Relaxed structures: Fm-3m NbN(100) on F-43m ScNiSb(100)

4 cells of NbN(100) on 2 of ScNiSb(100), with [01-1] along [001]; the film is strained by −2.6% and −2.6% in the plane and +1.2% along its normal. The learned potential PET-MAD placed the film on the substrate, for up to three pairs of terminations. DFT then relaxed up to 6 Å on each side of the interface, with the rest of the substrate held and the rest of the film rigid, and the same atoms of each slab alone.

The interface (24 N, 24 Nb, 16 Ni, 16 Sb and 16 Sc atoms), relaxed in r2SCAN+rVV10:
96
Lattice="4.2891 4.2891 0 -4.2891 4.2891 0 0 0 50.4" pbc="T T F"
Ni 0.002 6.431 6.726
Sb -0.002 0.063 7.841
Sb -0.002 4.222 7.846
Sc -2.136 2.144 7.971
Sc 2.133 2.144 7.971
Ni -2.144 4.288 9.457
Ni 2.146 4.287 9.456
Sc 0 4.291 10.926
Sc 0.001 8.575 10.926
Sb -2.142 2.142 10.958
Sb 2.139 2.143 10.957
Ni 0 2.145 12.443
Ni 0 6.434 12.443
Sb 0 0 13.959
Sc -2.145 2.145 13.959
Sc 2.145 2.145 13.959
Sb 0 4.289 13.959
Ni -2.145 4.289 15.476
Ni 2.145 4.289 15.476
Sc 0 0 16.992
Sb -2.145 2.145 16.992
Sb 2.145 2.145 16.992
Sc 0 4.289 16.992
Ni 0 2.145 18.509
Ni 0 6.434 18.509
Sb 0 0 20.025
Sc -2.145 2.145 20.025
Sc 2.145 2.145 20.025
Sb 0 4.289 20.025
Ni -2.145 4.289 21.542
Ni 2.145 4.289 21.542
Sc 0 0 23.058
Sb -2.145 2.145 23.058
Sb 2.145 2.145 23.058
Sc 0 4.289 23.058
Ni 0 2.145 24.574
Ni 0 6.434 24.574
Sc -2.137 2.146 26.092
Sc 2.137 2.146 26.092
Sb 0 4.296 26.081
Sb 0 8.573 26.08
Ni -2.144 4.291 27.595
Ni 2.144 4.291 27.595
Sb -2.099 2.147 29.131
Sb 2.099 2.147 29.131
Sc 0 4.397 29.091
Sc 0 8.476 29.086
Ni 0 2.144 30.568
N 0 6.43 32.039
N -2.146 4.299 32.197
N 2.148 4.299 32.216
N 0 2.144 32.422
Nb -0.002 4.343 32.438
Nb -2.059 6.439 32.354
Nb 2.06 6.445 32.354
Nb 0.004 8.52 32.437
Nb -2.132 4.228 34.424
Nb 2.127 4.226 34.434
Nb 0.001 6.466 34.404
Nb 0.006 2.202 34.548
N -0.002 0.042 34.606
N -0.003 4.339 34.615
N -2.143 6.369 34.596
N 2.151 6.371 34.595
N -2.14 4.205 36.72
N 2.139 4.205 36.727
N 0 6.521 36.682
N 0 2.234 36.767
Nb 0.001 0.078 36.927
Nb -0.001 4.404 36.944
Nb -2.129 6.343 36.922
Nb 2.13 6.343 36.921
N 0 -0.001 39.05
N -2.144 2.144 39.05
Nb 0.001 2.145 39.048
N 2.145 2.144 39.05
Nb -2.144 4.289 39.048
N 0 4.289 39.05
Nb 2.146 4.289 39.048
Nb 0.001 6.434 39.048
N 0.004 2.144 41.226
N -2.14 4.289 41.226
N 2.149 4.289 41.226
N 0.004 6.433 41.226
Nb -2.14 2.146 41.448
Nb -4.284 4.29 41.448
Nb 0.005 4.29 41.448
Nb -2.14 6.435 41.448
Nb 0.012 2.142 43.382
Nb -2.132 4.287 43.382
Nb 2.157 4.287 43.382
Nb 0.012 6.431 43.382
N -2.132 2.143 43.684
N -4.277 4.288 43.684
N 0.012 4.288 43.684
N -2.132 6.432 43.684

The strained slab of Fm-3m NbN(100) alone (24 N and 24 Nb atoms), relaxed in r2SCAN+rVV10:
48
Lattice="4.2891 4.2891 0 -4.2891 4.2891 0 0 0 25.6" pbc="T T F"
N 0 2.137 6.922
N -2.144 4.282 6.922
N 2.145 4.282 6.923
N 0 6.426 6.922
Nb 0 4.28 7.285
Nb -2.145 6.428 7.285
Nb 2.144 6.428 7.285
Nb 0 8.569 7.285
Nb 0 2.141 9.232
Nb -2.145 4.278 9.232
Nb 2.144 4.278 9.232
Nb 0 6.43 9.232
N 0 4.286 9.456
N -2.144 6.422 9.456
N 2.145 6.422 9.456
N 0 8.575 9.456
N 0 2.138 11.525
N -2.145 4.282 11.525
N 2.144 4.282 11.525
N 0 6.427 11.525
Nb 0 4.282 11.8
Nb -2.144 6.426 11.8
Nb 2.145 6.427 11.8
Nb 0 8.571 11.8
Nb -0.001 2.137 13.912
Nb -2.145 4.281 13.912
N -0.001 4.28 13.913
Nb 2.144 4.281 13.912
N -2.146 6.425 13.913
Nb -0.001 6.426 13.912
N 2.143 6.425 13.913
N -0.001 8.57 13.913
N 0.003 2.136 16.09
N -2.142 4.281 16.09
N 2.147 4.281 16.09
N 0.003 6.425 16.09
Nb 0.003 4.282 16.311
Nb -2.141 6.427 16.311
Nb 2.148 6.427 16.311
Nb 0.004 8.571 16.311
Nb 0.011 2.134 18.245
Nb -2.134 4.279 18.245
Nb 2.155 4.279 18.245
Nb 0.011 6.423 18.245
N -2.134 2.135 18.547
N -4.278 4.28 18.547
N 0.011 4.28 18.547
N -2.134 6.424 18.547
